Relaxed point defects in Hg2MoSeO6 (Pbcm)

Each is one defect in a periodic cell, named by the atoms that it adds and removes. Nearby atoms may have rearranged, and its site needn't be the most stable one. Unless it was free, the lattice is the bulk crystal's, which may come from another functional.

One interstitial P atom (Hg16Mo8O48PSe8, charge -2, atomic moments summing to 0.7 μB), loosely relaxed in HSE06:
81
Lattice="-6.5494 0 7.1835 6.5494 0 7.1835 0 13.422 0" pbc="T T T"
O -0.189 4.438 0.475
Hg 0.194 0.278 1.826
Hg -0.137 6.915 1.889
O 0.408 11.29 3.185
O -0.584 4.683 3.399
Mo 1.554 10.073 3.535
Mo -1.619 3.382 3.683
O 0.558 8.759 3.87
O -3.267 1.836 4.018
O -0.493 2.13 3.971
O 3.116 2.233 4.082
O 3.223 8.83 4.183
Hg 2.846 6.018 4.898
O -1.795 7.442 4.881
Se -2.381 8.981 4.978
Se -4.356 1.864 5.294
O -4.598 10.835 5.285
O 1.909 10.801 5.338
Hg -2.756 12.382 5.289
Hg -0.308 13.153 5.26
O 1.784 0.433 5.365
Hg 3.691 12.41 5.379
Se 2.2 2.092 5.497
O -2.15 3.718 5.471
O 4.74 7.284 5.58
Se 4.21 8.879 5.57
Hg 0.52 6.537 5.921
Hg -3.457 6.241 6.428
O -3.352 8.873 6.411
O -3.274 1.635 6.644
O 0.238 9.041 6.614
O 3.4 1.965 6.676
O -6.072 8.891 6.76
O -0.542 1.9 6.861
O 6.164 1.922 6.871
O 3.05 8.814 6.853
Mo -4.961 10.105 7.132
Mo 1.34 10.215 7.127
Mo -1.865 2.883 7.217
Mo 5.198 3.289 7.248
O 0.319 11.556 7.419
O -5.997 11.428 7.455
O -0.919 4.434 7.604
O 3.609 4.672 7.569
P -1.187 6.007 7.584
O -3.227 11.452 7.592
O 3.077 11.517 7.613
O -3.66 4.076 7.773
Se 2.41 4.624 8.774
O 2.024 6.276 8.781
Hg 3.922 7.514 8.831
O 4.678 13.081 8.842
Hg 2.741 1.057 8.876
Hg -2.047 8.528 8.915
O -4.606 9.543 8.903
O 1.568 9.669 8.913
Se 4.174 11.442 8.891
Se -2.205 11.471 8.944
Hg 0.291 0.318 9.005
O -2.057 2.429 9.042
O 4.66 2.685 8.985
O -1.864 13.16 8.983
O -4.625 6.159 9.052
Hg -3.88 0.818 9.231
Se -4.278 4.515 9.286
Hg -0.237 6.63 9.887
O 3.245 4.515 10.243
O -2.828 4.738 10.21
O -3.328 11.468 10.225
O 3.135 11.554 10.208
O -0.138 4.017 10.254
O 0.371 11.63 10.379
Mo 1.356 10.262 10.725
Mo -1.448 3.126 10.846
O 2.989 8.882 10.914
O -0.676 1.655 11.208
O 0.201 9.144 11.233
O 1.72 0.246 12.439
Hg 0.661 6.514 12.502
O -1.622 3.839 12.56
Hg -0.373 12.979 12.665

One interstitial P atom (Hg16Mo8O48PSe8, charge -3), loosely relaxed in HSE06:
81
Lattice="-6.5494 0 7.1835 6.5494 0 7.1835 0 13.422 0" pbc="T T T"
O -0.17 4.401 0.504
Hg 0.208 0.251 1.836
Hg -0.087 6.911 1.844
O 0.405 11.281 3.183
O -0.61 4.695 3.398
Mo 1.567 10.076 3.538
Mo -1.63 3.383 3.689
O 0.59 8.748 3.87
O -3.267 1.83 4.028
O -0.487 2.142 3.969
O 3.107 2.217 4.09
O 3.238 8.864 4.203
O -1.77 7.516 4.823
Hg 2.873 6.046 4.944
Se -2.393 9.028 4.934
Se -4.346 1.862 5.315
O 1.897 10.822 5.335
O -4.609 10.863 5.279
Hg -2.761 12.385 5.292
Hg -0.317 13.163 5.268
O 1.775 0.43 5.382
Hg 3.693 12.402 5.385
Se 2.203 2.086 5.509
O -2.158 3.706 5.465
Se 4.206 8.91 5.607
O 4.698 7.317 5.669
Hg 0.482 6.509 5.905
Hg -3.488 6.199 6.434
O -3.338 8.937 6.392
O 0.218 9.066 6.598
O -3.254 1.63 6.653
O 3.417 1.941 6.671
O -6.052 8.878 6.762
O -0.526 1.941 6.877
O 6.178 1.884 6.891
O 3.027 8.886 6.886
Mo -4.945 10.088 7.13
Mo 1.316 10.234 7.13
Mo -1.863 2.908 7.24
Mo 5.22 3.264 7.248
O -5.984 11.422 7.447
O 0.3 11.592 7.398
O 3.63 4.636 7.539
P -1.263 6.058 7.55
O -0.988 4.471 7.611
O -3.22 11.472 7.601
O 3.037 11.568 7.629
O -3.69 4.002 7.843
Se 2.407 4.635 8.732
O 2.073 6.288 8.707
Hg 3.963 7.486 8.8
Hg -2.031 8.559 8.835
O 4.687 13.084 8.846
Hg 2.744 1.091 8.881
O -4.598 9.545 8.905
O 1.507 9.706 8.914
Se -2.196 11.482 8.949
Se 4.151 11.457 8.888
Hg 0.304 0.328 9.006
O 4.657 2.664 8.988
O -1.851 13.168 8.987
O -2.054 2.384 9.06
O -4.593 6.142 9.116
Hg -3.876 0.825 9.222
Se -4.273 4.489 9.348
Hg -0.381 6.569 9.928
O -0.09 3.89 10.232
O 3.233 4.507 10.208
O -2.807 4.69 10.249
O -3.324 11.476 10.229
O 3.128 11.578 10.213
O 0.368 11.686 10.381
Mo 1.322 10.291 10.734
Mo -1.426 3.069 10.846
O 2.944 8.905 10.895
O -0.705 1.578 11.234
O 0.145 9.218 11.259
Hg 0.864 6.383 12.219
O 1.719 0.249 12.459
O -1.574 3.795 12.564
Hg -0.369 12.943 12.702
